Relaxed surfaces of SiBe7N6 (Pmm2)

Miller indices refer to the conventional cell with roughly a = 2.9 Å, b = 8.5 Å, c = 4.1 Å. A slab's termination, or an adsorbate's site, needn't be the most stable one. Unless it was free, the lattice is the bulk crystal's, which may come from another functional.

A (010) slab (28 Be, 24 N and 4 Si atoms), relaxed in r2SCAN:
56
Lattice="2.8496 0 0 0 8.2745 0 0 0 30.8158" pbc="T T F"
N 0 7.536 6.905
Be 1.425 8.191 6.869
Be 0 6.047 7.434
N 1.425 5.202 8.122
N 1.425 1.213 8.214
Be 0 2.002 8.321
Be 0 8.177 8.437
Be 0 4.398 8.585
N 0 3.061 9.668
Be 1.425 6.25 9.688
Be 1.425 2.064 9.84
N 0 7.206 9.762
N 1.425 0.97 11.133
Si 0 4.072 11.15
N 1.425 5.075 11.088
Si 0 8.204 11.152
Be 1.425 2.057 12.421
Be 1.425 6.199 12.393
N 0 3.074 12.561
N 0 7.219 12.582
Be 0 2.14 13.947
Be 0 6.279 13.937
Be 0 0.068 14.031
N 1.425 1.196 13.966
Be 0 4.212 14.032
N 1.425 5.328 13.956
Be 1.425 2.137 15.411
N 0 3.077 15.405
Be 1.425 6.274 15.405
N 0 7.214 15.411
Be 0 0.075 16.783
Be 0 4.205 16.785
N 1.425 5.333 16.85
N 1.425 1.191 16.86
Be 0 2.142 16.879
Be 0 6.278 16.869
N 0 3.082 18.234
N 0 7.211 18.255
Be 1.425 2.062 18.423
Be 1.425 6.194 18.395
N 1.425 0.937 19.728
Si 0 4.067 19.664
N 1.425 5.107 19.683
Si 0 8.209 19.666
Be 1.425 6.201 20.976
Be 1.425 2.113 21.127
N 0 3.069 21.054
N 0 7.198 21.148
Be 0 0.26 22.231
Be 0 4.039 22.379
Be 0 6.139 22.494
N 1.425 5.351 22.602
N 1.425 1.065 22.694
Be 0 1.91 23.382
N 0 3.399 23.911
Be 1.425 4.054 23.947

A (010) slab (28 Be, 24 N and 4 Si atoms), relaxed in r2SCAN with the first 30 atoms held:
56
Lattice="2.8496 0 0 0 8.2745 0 0 0 30.903" pbc="T T F"
N 0 3.143 11.183
N 0 7.28 11.183
N 1.425 1.265 12.587
Be 0 2.214 12.564
N 1.425 5.402 12.587
Be 0 6.351 12.564
Be 0 0.144 12.651
Be 0 4.281 12.651
Be 1.425 2.208 14.029
N 0 3.15 14.029
Be 1.425 6.345 14.029
N 0 7.287 14.029
Be 0 0.144 15.408
Be 0 4.281 15.408
N 1.425 1.265 15.472
Be 0 2.214 15.495
N 1.425 5.402 15.472
Be 0 6.351 15.495
N 0 3.143 16.876
N 0 7.28 16.876
Be 1.425 2.124 17.019
Be 1.425 6.261 17.019
N 1.425 1.015 18.303
Si 0 4.135 18.303
N 1.425 5.153 18.303
Si 0 8.273 18.303
Be 1.425 2.124 19.588
Be 1.425 6.261 19.588
N 0 3.143 19.731
N 0 7.28 19.731
N 1.425 5.351 6.922
Be 0 6.323 6.993
Be 0 4.355 7.194
N 0 3.144 8.338
N 0 7.163 8.373
Be 1.425 6.245 8.511
Be 1.425 2.303 8.559
N 1.425 1.02 9.659
Si 0 8.246 9.686
Si 0 4.151 9.799
N 1.425 5.14 9.796
Be 1.425 2.107 11.028
Be 1.425 6.281 11.046
Be 0 0.178 21.099
N 1.425 1.243 21.091
Be 0 2.226 21.089
Be 0 6.36 21.151
N 1.425 5.458 21.273
Be 0 4.301 21.379
Be 1.425 2.242 22.531
N 0 3.099 22.535
Be 1.425 6.622 22.559
N 0 7.366 22.597
Be 0 0.317 23.668
N 1.425 1.305 24.016
Be 0 2.268 23.963
